Relaxed structures from a DFT study of these cases:
- N on O's site near the interface of amorphous Al2O3 on amorphous InGaZnO4
- N on O's site with added H near the interface of amorphous Al2O3 on amorphous InGaZnO4

They can include metastable forms and reference structures, such as a clean host or a free molecule. Learned potentials proposed many of the starting structures, and made any amorphous part.

A periodic cell (Al52Ga20In20NO157Zn20, charge +4, net moment 1 μB), relaxed in HSE06:
270
Lattice="11 0 0 0 11 0 0 0 25.6374" pbc="T T T"
Ga 8.273 3.717 0.065
O 0.225 9.876 0.248
O 7.561 9.38 0.255
In 2.635 3.972 0.488
Zn 3.438 0.559 0.658
O 5.688 7.229 0.685
Zn 6.579 10.888 0.774
Ga 5.707 5.326 1.039
O 9.019 5.178 1.13
In 0.006 6.105 1.099
In 3.574 7.516 1.113
O 1.405 7.696 1.127
In 9.397 9.03 1.077
O 5.799 3.184 1.153
O 3.867 5.391 1.336
Zn 0.129 2.88 1.607
O 9.15 3.031 1.614
O 0.204 0.946 1.704
O 2.985 2.197 1.662
O 3.291 9.903 1.705
Zn 1.432 9.608 1.806
O 0.947 4.526 2.181
O 5.737 0.229 2.465
Ga 5.864 2.079 2.542
O 9.739 7.446 2.518
O 8.805 10.412 2.635
O 6.428 5.563 2.809
Zn 8.493 5.774 2.99
Ga 10.359 0.229 3.149
O 4.288 7.747 3.111
Ga 2.916 2.054 3.474
O 0.462 9.699 3.533
Zn 8.937 2.833 3.586
In 4.254 9.908 3.556
O 7.267 1.989 3.699
O 1.208 6.739 3.84
O 4.686 2.67 3.875
Zn 5.001 4.694 3.906
Ga 10.838 7.923 3.935
Ga 1.404 4.876 3.963
In 6.096 7.336 4.112
In 7.42 10.902 4.25
O 1.603 2.992 4.263
O 9.355 4.534 4.289
O 3.007 0.487 4.447
O 10.11 1.393 4.548
Zn 3.024 7.108 4.518
O 3.244 5.126 4.608
O 5.994 9.397 4.613
O 7.938 6.912 4.92
Zn 1.657 10.181 5.034
O 3.074 8.897 5.251
O 6.228 4.285 5.445
Ga 5.807 2.493 5.495
Zn 0.208 2.857 5.643
O 10.588 8.056 5.75
O 8.668 10.107 5.766
O 0.864 4.812 5.887
In 8.225 4.983 5.93
O 5.074 6.803 5.931
O 6.859 1.119 6.004
In 2.807 4.111 6.447
O 4.273 2.494 6.59
In 8.541 8.179 6.581
In 9.844 0.537 6.683
Zn 2.99 0.99 6.672
In 4.596 8.619 6.71
O 0.78 10.596 6.722
Zn 0.134 6.304 6.75
O 1.626 2.463 7.135
O 9.831 2.631 7.092
O 4.513 10.677 7.109
Zn 5.632 5.423 7.259
O 9.269 6.265 7.324
Ga 0.418 8.891 7.298
O 1.5 7.475 7.604
O 6.76 8.777 7.604
In 6.694 10.935 7.662
O 7.384 4.407 7.776
O 4.019 4.555 8.107
O 8.591 0.478 8.396
O 9.958 8.855 8.42
Ga 4.45 2.719 8.549
In 8.133 2.611 8.555
O 6.115 1.944 8.702
In 0.274 3.054 8.735
O 3.993 8.618 8.8
O 3.373 1.099 9.021
Zn 8.443 5.552 9.01
Ga 4.197 10.445 8.96
O 5.858 6.232 9.108
Zn 2.219 7.412 9.342
O 0.053 1.102 9.452
O 9.476 3.897 9.639
In 6.248 8.206 9.596
O 5.913 10.447 9.696
Zn 1.77 0.692 10.029
O 1.588 4.011 9.998
Ga 4.646 5.268 10.09
Ga 9.926 7.948 10.052
O 8.236 7.12 10.194
O 4.452 3.411 10.381
O 0.418 6.956 10.402
In 9.508 0.233 10.469
N 2.004 9.694 10.508
Zn 6.133 1.342 10.579
O 3.27 6.461 10.595
O 8.052 1.724 10.668
Ga 2.773 3.2 11.211
O 9.746 9.361 11.286
O 2.684 9.398 11.497
In 0.979 5.385 11.646
O 5.604 8.526 11.603
O 2.222 1.537 11.688
In 9.17 3.084 11.712
O 5.464 5.804 11.903
Ga 4.31 7.263 11.921
Zn 7.488 6.383 11.984
O 5.393 1.049 12.303
O 10.99 3.618 12.341
O 10.146 0.94 12.518
O 2.74 4.444 12.536
O 8.159 4.678 12.491
Zn 5.591 10.19 12.463
Ga 0.93 1.276 12.957
Ga 9.788 8.977 13.104
O 8.252 7.847 13.182
Zn 4.396 4.773 13.387
O 3.356 7.612 13.392
O 0.462 8.258 13.542
Ga 2.149 9.06 13.458
Ga 6.031 1.981 13.727
O 0.311 5.665 13.661
O 7.879 2.186 13.77
O 1.577 10.773 13.858
O 5.917 3.788 14.004
Al 7.769 4.102 14.107
Al 0.028 3.995 14.162
O 6.407 10.106 14.232
O 0.792 2.378 14.376
Ga 7.141 8.452 14.465
O 9.451 9.927 14.653
In 9.346 1.063 14.811
Al 0.489 6.95 14.775
O 9.394 3.807 14.935
O 7.448 5.635 15.07
O 4.129 5.715 15.239
O 3.079 9.239 15.153
Al 3.666 7.536 15.297
O 5.365 1.446 15.4
O 5.682 7.594 15.35
O 1.989 6.775 15.624
Al 1.961 10.502 15.636
O 3.089 3.401 15.762
Al 5.801 5.702 15.84
O 10.121 7.275 15.844
Al 6.205 10.945 15.795
O 0.725 4.283 15.968
Al 2.473 5.055 16.023
Al 1.401 2.534 16.077
Al 8.55 6.476 16.23
O 7.997 8.31 16.229
Al 9.822 9.049 16.243
O 7.86 0.306 16.293
O 2.279 1.039 16.302
O 0.49 9.734 16.33
Al 4.589 2.762 16.404
O 10.491 1.864 16.521
Al 9.704 3.505 16.734
O 5.71 4.136 16.781
O 5.496 9.763 16.872
Al 6.352 8.173 17.062
O 8.002 2.799 17.315
O 8.889 5.088 17.265
O 3.98 7.671 17.33
O 6.72 6.379 17.399
Al 7.217 4.316 17.695
O 2.717 10.207 17.703
Al 7.882 1.145 17.843
O 2.513 5.231 17.799
O 4.295 1.957 17.926
Al 4.142 9.333 17.899
O 1.536 2.593 18.04
Al 1.003 9.615 18.032
Al 2.644 1.084 18.143
Al 2.724 6.873 18.348
O 10.094 9.101 18.35
O 10.319 3.504 18.501
O 1.352 7.969 18.5
Al 10.878 1.784 18.649
Al 1.178 4.306 18.635
O 6.455 0.524 18.679
O 0.835 0.196 18.824
O 9.309 0.822 18.799
O 6.723 8.467 18.777
O 0.13 5.734 18.865
Al 9.471 5.035 19.211
Al 7.213 6.763 19.227
Al 10.706 7.423 19.211
O 8.957 6.838 19.275
O 7.422 4.773 19.386
Al 5.09 1.514 19.474
Al 9.466 10.271 19.607
O 4.539 9.361 19.665
Al 6.362 9.97 19.833
O 3.358 0.884 19.878
O 3.448 6.74 19.955
O 1.908 4.238 20.325
O 0.459 1.905 20.437
O 5.932 2.838 20.437
O 5.936 6.411 20.416
O 7.996 10.137 20.498
Al 0.94 0.181 20.707
Al 6.12 4.644 20.822
Al 4.825 7.781 20.769
O 2.056 9.76 20.84
O 5.592 0.376 20.933
O 9.754 4.696 20.932
O 0.124 7.485 20.928
O 10.443 10.287 21.027
Al 3.725 10.472 20.962
Al 2.945 5.476 21.081
Al 1.296 3.005 21.456
O 6.174 8.819 21.49
Al 6.571 1.732 21.746
O 4.366 4.576 21.705
Al 1.651 8.162 21.75
Al 0.05 5.793 21.778
O 3.593 8.254 22.017
O 1.809 6.294 22.142
Al 7.608 9.591 22.128
O 8.222 2.317 22.24
O 7.165 4.82 22.318
Al 8.871 4.169 22.393
O 0.942 0.429 22.52
O 2.656 2.42 22.502
O 0.455 3.996 22.604
Al 10.591 10.184 22.831
O 3.83 10.927 22.765
Al 4.116 3.305 22.915
O 9.804 6 23.021
O 9.059 9.05 22.972
O 7.107 0.109 23.082
O 5.547 2.252 23.13
Al 2.403 0.819 23.3
O 0.746 8.815 23.269
Al 4.141 7.998 23.649
Al 8.439 1.359 23.749
Al 6.58 5.772 23.689
O 5.077 6.561 23.669
Al 5.354 10.913 23.683
Al 9.303 7.459 23.753
O 9.913 0.433 24.143
O 9.32 3.708 24.147
O 7.614 7.138 24.198
O 5.39 9.203 24.234
Al 0.101 3.898 24.29
O 4.071 3.438 24.679
O 2.85 8.122 24.812
O 2.059 0.496 24.957
Al 5.694 2.587 25.045
Al 1.046 8.393 25.004
O 7.499 2.018 25.121
O 6.671 4.66 25.109
Al 6.526 8.169 25.134
O 1.045 5.069 25.203
O 5.182 0.768 25.269
O 0.482 2.517 25.304
O 10.265 7.615 25.252
Al 0.325 0.708 25.453

A periodic cell (Al52Ga20In20O158Zn20), relaxed in r2SCAN:
270
Lattice="11 0 0 0 11 0 0 0 25.6374" pbc="T T T"
O 7.587 9.471 0.232
O 0.274 9.909 0.239
Ga 8.282 3.733 0.324
In 2.56 3.945 0.494
O 5.684 7.18 0.644
Zn 6.926 0.239 0.659
Zn 3.534 0.527 0.664
Ga 5.688 5.283 1.056
O 8.955 5.327 1.057
In 10.939 6.126 1.122
In 3.545 7.492 1.109
O 1.373 7.709 1.125
In 9.42 9.072 1.097
O 5.859 3.189 1.161
O 3.839 5.369 1.311
O 3.088 2.194 1.608
O 9.083 2.648 1.603
O 3.345 9.793 1.559
Zn 10.992 2.878 1.682
O 0.394 0.945 1.762
Zn 1.471 9.631 1.847
O 0.934 4.494 2.152
O 5.834 0.234 2.333
O 9.73 7.501 2.545
Ga 5.814 2.071 2.563
O 8.838 10.521 2.565
O 6.416 5.511 2.816
Zn 8.504 5.768 2.946
O 4.297 7.703 3.099
Ga 10.411 0.265 3.161
Ga 2.87 2.032 3.411
In 4.328 9.872 3.434
Zn 8.872 2.805 3.526
O 0.485 9.709 3.555
O 7.164 2.033 3.814
O 1.198 6.734 3.779
O 4.621 2.665 3.876
Zn 4.999 4.676 3.953
Ga 1.377 4.868 3.952
Ga 10.847 7.945 3.968
O 2.995 0.366 4.118
In 6.118 7.298 4.134
O 9.374 4.5 4.23
In 7.434 10.898 4.236
O 1.598 2.975 4.271
Zn 3.001 7.11 4.505
O 10.092 1.421 4.551
O 3.227 5.14 4.593
O 6.015 9.374 4.583
O 7.987 6.876 4.917
Zn 1.751 10.234 5.046
O 3.095 8.871 5.25
Ga 5.753 2.418 5.499
O 6.192 4.224 5.49
Zn 0.138 2.881 5.627
O 8.783 10.055 5.636
O 10.661 8.043 5.796
O 0.832 4.819 5.859
In 8.259 4.939 5.916
O 6.738 0.983 6.031
O 5.122 6.763 5.963
In 2.796 4.079 6.425
O 4.175 2.392 6.595
In 8.567 8.185 6.589
In 9.826 0.514 6.67
In 4.582 8.582 6.741
Zn 0.173 6.298 6.823
O 0.887 10.652 6.763
Zn 2.766 0.928 7.059
O 9.769 2.625 7.093
O 1.534 2.501 7.164
Zn 5.652 5.375 7.277
Ga 0.503 8.914 7.309
O 4.319 10.594 7.315
O 9.293 6.259 7.356
O 1.57 7.478 7.643
O 6.78 8.815 7.639
O 7.391 4.399 7.77
In 6.508 10.954 7.79
O 4.02 4.532 8.132
O 8.515 0.435 8.387
O 10.017 8.901 8.43
In 8.105 2.599 8.54
Ga 4.384 2.692 8.548
O 6.067 1.94 8.699
In 0.254 3.066 8.774
O 4.166 8.405 8.855
Zn 8.406 5.559 9.015
O 3.297 1.144 9.099
O 5.963 6.13 9.176
Ga 4.012 10.286 9.194
Zn 2.308 7.499 9.396
O 0.023 1.113 9.561
In 6.293 8.16 9.618
O 9.457 3.909 9.655
O 5.747 10.46 9.913
O 1.635 3.994 10.029
Ga 9.98 7.952 10.04
Ga 4.667 5.242 10.121
Zn 1.713 0.61 10.162
O 8.29 7.127 10.216
In 9.383 0.189 10.399
O 4.5 3.373 10.432
O 0.496 7.015 10.429
O 2.468 9.762 10.386
Zn 6.013 1.491 10.616
O 7.969 1.738 10.681
O 3.255 6.407 10.652
Ga 2.804 3.152 11.231
O 9.804 9.372 11.293
In 1.077 5.407 11.626
O 3.18 9.381 11.646
In 9.173 3.088 11.674
O 2.23 1.517 11.762
O 5.826 8.41 11.753
O 5.446 5.802 11.933
Ga 4.31 7.336 11.904
Zn 7.465 6.39 11.958
Zn 5.473 10.22 12.236
O 5.27 1.102 12.326
O 10.993 3.645 12.326
O 8.125 4.67 12.479
O 10.069 1.013 12.593
O 2.735 4.368 12.598
Ga 0.878 1.315 12.956
Ga 9.825 8.962 13.089
O 8.328 7.778 13.223
Ga 2.226 9.117 13.305
Zn 4.388 4.824 13.359
O 3.34 7.525 13.416
O 0.525 8.284 13.502
Ga 5.955 2 13.729
O 0.386 5.674 13.675
O 7.799 2.2 13.808
O 1.493 10.776 13.821
O 5.867 3.812 14.049
Al 0.034 4.013 14.126
Al 7.74 4.084 14.087
O 6.366 10.13 14.142
Ga 7.062 8.46 14.312
O 0.82 2.422 14.382
O 9.461 9.931 14.622
Al 0.541 7 14.739
In 9.329 1.073 14.752
O 9.399 3.818 14.898
O 7.433 5.61 15.062
O 3.076 9.268 15.093
O 4.1 5.711 15.272
Al 3.649 7.547 15.269
O 5.673 7.59 15.306
O 5.335 1.44 15.418
Al 1.912 10.498 15.555
O 1.981 6.797 15.68
Al 6.201 10.932 15.724
O 3.063 3.397 15.797
Al 5.783 5.687 15.821
O 10.15 7.29 15.797
O 0.685 4.282 16.025
Al 2.459 5.062 16.035
Al 1.389 2.527 16.085
Al 8.58 6.485 16.131
O 8.001 8.297 16.172
Al 9.798 9.056 16.19
O 7.854 0.293 16.258
O 2.245 1.01 16.297
O 0.476 9.728 16.326
Al 4.578 2.761 16.41
O 10.496 1.871 16.523
Al 9.743 3.543 16.697
O 5.696 4.129 16.796
O 5.497 9.761 16.826
Al 6.378 8.179 17.004
O 8.895 5.125 17.228
O 8.014 2.813 17.27
O 3.965 7.681 17.309
O 6.68 6.379 17.387
Al 7.228 4.332 17.661
O 2.721 10.204 17.736
Al 7.874 1.155 17.799
O 2.509 5.231 17.816
O 4.278 1.956 17.935
Al 4.155 9.336 17.874
O 1.528 2.592 18.045
Al 0.999 9.623 18.023
Al 2.629 1.072 18.142
Al 2.711 6.889 18.327
O 10.09 9.113 18.378
O 10.304 3.52 18.497
O 1.337 7.977 18.505
O 6.453 0.529 18.643
Al 10.859 1.793 18.63
Al 1.151 4.316 18.624
O 6.741 8.49 18.728
O 0.821 0.204 18.815
O 9.29 0.834 18.784
O 0.109 5.757 18.842
Al 9.452 5.052 19.201
Al 7.195 6.778 19.191
Al 10.687 7.443 19.218
O 8.939 6.854 19.293
O 7.448 4.763 19.36
Al 5.098 1.523 19.478
O 4.539 9.347 19.644
Al 9.458 10.294 19.619
Al 6.36 9.97 19.806
O 3.313 0.906 19.89
O 3.417 6.754 19.944
O 1.855 4.251 20.328
O 0.433 1.917 20.429
O 5.98 2.806 20.446
O 5.912 6.39 20.357
O 7.983 10.162 20.498
Al 0.957 0.196 20.698
Al 6.126 4.623 20.809
Al 4.817 7.768 20.762
O 2.06 9.759 20.829
O 5.546 0.357 20.875
O 9.759 4.729 20.925
O 0.107 7.49 20.946
Al 3.738 10.488 20.95
O 10.444 10.324 21.038
Al 2.924 5.479 21.059
Al 1.273 3.003 21.467
O 6.188 8.78 21.451
O 4.35 4.566 21.622
Al 6.59 1.66 21.823
Al 0.033 5.803 21.802
Al 1.652 8.182 21.766
O 3.593 8.242 22.02
O 1.795 6.285 22.148
Al 7.578 9.614 22.136
O 8.259 2.339 22.238
O 7.18 4.859 22.298
Al 8.871 4.204 22.388
O 0.979 0.467 22.504
O 2.666 2.462 22.493
O 0.399 3.971 22.624
O 3.845 10.937 22.754
Al 4.121 3.369 22.918
Al 10.593 10.237 22.855
O 6.961 0.097 22.989
O 9.049 9.077 22.976
O 5.595 2.405 23.113
O 9.758 5.962 23.062
Al 2.44 0.857 23.3
O 0.754 8.858 23.261
O 5.012 6.425 23.567
Al 4.133 7.895 23.649
Al 6.568 5.757 23.712
Al 5.329 10.819 23.736
Al 9.259 7.47 23.77
Al 8.712 1.735 23.866
O 9.992 0.526 24.166
O 9.302 3.547 24.191
O 7.561 7.169 24.191
O 5.357 9.115 24.243
Al 0.092 3.912 24.33
O 4.047 3.474 24.679
O 2.814 8.032 24.767
O 2.123 0.533 24.955
Al 5.704 2.639 25.015
Al 1.036 8.397 25.011
O 6.676 4.593 25.082
O 5.184 0.805 25.212
O 7.498 1.94 25.16
O 0.996 5.141 25.175
O 10.259 7.667 25.218
Al 6.553 8.226 25.216
O 0.555 2.564 25.357
Al 0.425 0.736 25.525

A periodic cell (Al52Ga20HIn20NO157Zn20), relaxed in r2SCAN:
271
Lattice="11 0 0 0 11 0 0 0 25.6374" pbc="T T T"
O 7.577 9.475 0.223
O 0.29 9.912 0.23
Ga 8.303 3.752 0.311
In 2.572 3.945 0.489
Zn 6.957 0.256 0.665
Zn 3.561 0.54 0.681
O 5.712 7.179 0.661
In 9.418 9.079 1.048
Ga 5.695 5.292 1.08
O 8.968 5.327 1.101
In 3.579 7.5 1.074
O 1.392 7.713 1.141
O 5.847 3.227 1.171
In 10.953 6.135 1.187
O 3.84 5.378 1.314
O 3.103 2.207 1.639
O 9.095 2.658 1.598
Zn 10.998 2.888 1.636
O 3.36 9.795 1.57
O 0.423 0.965 1.73
Zn 1.482 9.643 1.828
O 0.943 4.461 2.189
O 5.836 0.281 2.339
O 8.806 10.599 2.439
O 9.658 7.54 2.542
Ga 5.804 2.114 2.569
O 6.396 5.539 2.869
Zn 8.456 5.807 2.963
Ga 10.38 0.293 3.069
O 4.302 7.674 3.083
Ga 2.856 2.023 3.433
Zn 8.873 2.864 3.503
O 0.414 9.721 3.485
In 4.291 9.858 3.461
O 1.054 6.688 3.729
O 7.172 2.085 3.809
O 4.609 2.671 3.9
Zn 4.99 4.684 3.985
Ga 1.343 4.837 3.991
Ga 10.755 7.978 3.976
O 2.935 0.345 4.109
In 7.386 10.911 4.101
O 9.372 4.538 4.251
Zn 2.879 7.095 4.269
In 6.051 7.309 4.273
O 1.626 2.968 4.361
O 6.038 9.374 4.444
O 10.107 1.452 4.466
O 3.21 5.161 4.596
O 7.947 6.871 4.982
Zn 1.638 10.211 5.004
O 2.968 8.827 5.099
O 8.766 10.013 5.432
Ga 5.732 2.408 5.508
O 6.186 4.221 5.535
Zn 0.168 2.911 5.71
O 10.673 8.111 5.784
O 6.645 0.895 5.937
O 0.867 4.858 5.909
In 8.294 4.968 5.952
O 5.075 6.803 6.1
In 9.775 0.494 6.426
In 2.818 4.05 6.444
O 4.172 2.331 6.613
In 8.681 8.205 6.583
Zn 0.286 6.482 6.717
O 0.826 10.728 6.682
In 3.906 8.293 6.891
O 9.792 2.536 7.062
Zn 2.729 0.909 7.156
O 1.54 2.502 7.211
O 4.187 10.402 7.246
Zn 5.693 5.368 7.333
O 9.413 6.264 7.374
O 1.769 7.598 7.526
In 6.402 10.784 7.638
O 7.466 4.378 7.784
O 7.044 8.765 7.758
Ga 0.816 9.224 7.793
O 8.492 0.356 8.119
O 4.063 4.494 8.093
In 8.124 2.499 8.492
Ga 4.452 2.638 8.573
O 10.13 8.987 8.573
O 6.124 1.822 8.652
In 0.319 2.864 8.901
Zn 8.587 5.449 9.019
O 4.212 8.317 8.998
O 3.354 1.123 9.144
Ga 3.9 10.232 9.14
O 5.98 6.098 9.225
O 1.98 9.676 9.189
Zn 2.284 7.536 9.466
O 9.475 3.719 9.639
In 6.295 8.13 9.627
O 0.16 0.965 9.736
O 5.747 10.328 9.754
In 9.457 10.881 9.936
O 1.734 3.926 9.97
Ga 10.009 7.864 10.097
Ga 4.7 5.214 10.182
O 8.355 7.01 10.213
O 0.532 6.912 10.332
O 4.567 3.366 10.379
Zn 1.807 0.161 10.507
Zn 6.178 1.153 10.554
O 8.122 1.415 10.566
O 3.272 6.399 10.702
Ga 2.895 3.031 11.165
H 3.128 8.99 11.179
O 9.78 9.325 11.27
In 1.207 5.333 11.553
In 9.172 2.789 11.717
N 3.037 9.857 11.709
O 2.19 1.518 11.813
Zn 7.578 6.23 11.947
O 5.514 5.742 11.971
O 5.717 8.454 11.967
Ga 4.339 7.173 12.061
O 5.289 1.208 12.224
O 10.942 3.695 12.163
O 8.158 4.497 12.414
Zn 4.822 10.349 12.405
O 2.848 4.305 12.486
O 10.139 1.132 12.826
Ga 0.951 1.373 13.126
O 8.227 7.774 13.147
Ga 9.758 8.926 13.071
Ga 2.202 9.245 13.317
O 3.252 7.5 13.436
O 0.515 8.303 13.416
Zn 4.358 4.712 13.477
O 0.574 5.626 13.618
Ga 5.98 1.978 13.695
Ga 6.628 8.466 13.734
O 7.823 2.181 13.81
Al 10.97 4.027 13.905
O 5.897 3.782 14.04
O 6.189 10.215 14.045
O 1.412 10.835 14.018
Al 7.757 4.059 14.078
O 0.999 2.693 14.374
Al 0.634 6.998 14.624
O 9.434 9.91 14.563
In 9.323 1.034 14.814
O 9.463 3.905 14.855
O 7.437 5.6 15.024
O 3.058 9.277 15.094
O 5.713 7.647 15.211
O 4.128 5.733 15.282
Al 3.633 7.561 15.289
O 5.315 1.451 15.387
O 10.187 7.233 15.582
O 1.978 6.79 15.695
Al 1.912 10.474 15.714
Al 6.172 10.928 15.67
O 3.077 3.441 15.844
Al 5.812 5.729 15.837
Al 8.63 6.485 16.045
Al 9.806 8.972 16.03
Al 1.387 2.571 16.127
Al 2.477 5.091 16.108
O 7.82 0.278 16.231
O 2.238 1.049 16.332
O 10.522 1.898 16.428
Al 4.593 2.768 16.421
O 0.694 4.303 16.4
O 8.18 8.241 16.366
O 0.413 9.689 16.406
Al 9.825 3.594 16.682
O 5.725 4.129 16.775
O 5.512 9.767 16.801
Al 6.506 8.243 16.942
O 8.048 2.795 17.208
O 8.889 5.146 17.199
O 3.942 7.699 17.275
O 6.616 6.424 17.368
Al 7.265 4.303 17.626
O 2.693 10.181 17.687
Al 7.893 1.146 17.775
O 4.287 1.952 17.942
O 2.591 5.261 17.873
Al 4.167 9.339 17.85
O 1.518 2.571 18.121
Al 0.944 9.593 18.118
Al 2.618 1.077 18.171
Al 2.748 6.917 18.355
O 10.255 3.498 18.527
Al 1.117 4.355 18.491
O 1.365 7.958 18.57
O 10.174 9.097 18.617
O 6.476 0.542 18.651
Al 10.875 1.813 18.729
O 6.746 8.523 18.72
O 9.315 0.822 18.768
O 0.076 5.766 18.846
O 0.849 0.213 18.873
Al 7.188 6.801 19.146
Al 9.438 5.047 19.228
O 7.444 4.737 19.33
Al 10.674 7.439 19.289
O 8.918 6.833 19.359
Al 5.11 1.519 19.482
O 4.542 9.359 19.632
Al 9.468 10.316 19.685
Al 6.374 9.983 19.799
O 3.333 0.889 19.899
O 3.458 6.78 19.966
O 1.833 4.291 20.3
O 5.942 6.4 20.352
O 0.423 1.917 20.508
O 5.983 2.805 20.46
O 7.978 10.2 20.532
Al 0.96 0.2 20.758
Al 6.143 4.63 20.782
Al 4.843 7.777 20.756
O 5.561 0.358 20.889
O 2.053 9.758 20.859
O 9.77 4.71 20.954
Al 2.934 5.481 21.032
O 0.108 7.464 21.01
Al 3.747 10.47 20.963
O 10.425 10.381 21.12
Al 1.306 3.048 21.448
O 6.198 8.786 21.468
O 4.364 4.578 21.615
Al 6.593 1.662 21.823
Al 0.068 5.777 21.823
Al 1.662 8.17 21.78
O 3.619 8.279 22.02
O 1.844 6.292 22.165
Al 7.586 9.621 22.152
O 8.26 2.343 22.253
O 7.18 4.86 22.299
Al 8.862 4.199 22.392
O 2.688 2.466 22.479
O 1.004 0.445 22.572
O 0.466 4.005 22.643
O 3.866 10.947 22.77
Al 4.137 3.381 22.906
Al 10.603 10.234 22.9
O 6.981 0.107 23.022
O 9.051 9.076 23.011
O 5.608 2.413 23.126
O 9.791 5.937 23.102
Al 2.472 0.876 23.315
O 0.755 8.838 23.284
O 5.023 6.438 23.602
Al 4.144 7.908 23.639
Al 6.577 5.759 23.71
Al 9.28 7.458 23.772
Al 5.345 10.828 23.752
Al 8.706 1.727 23.872
O 9.993 0.533 24.204
O 9.319 3.544 24.201
O 7.579 7.16 24.198
Al 0.102 3.952 24.33
O 5.358 9.122 24.262
O 4.053 3.482 24.676
O 2.827 8.036 24.77
O 2.161 0.556 24.978
Al 5.713 2.654 25.015
Al 1.045 8.38 25.017
O 6.695 4.603 25.094
O 5.203 0.818 25.232
O 7.505 1.96 25.18
O 0.993 5.162 25.226
O 10.265 7.657 25.242
Al 6.56 8.218 25.207
O 0.591 2.588 25.338
Al 0.45 0.75 25.498
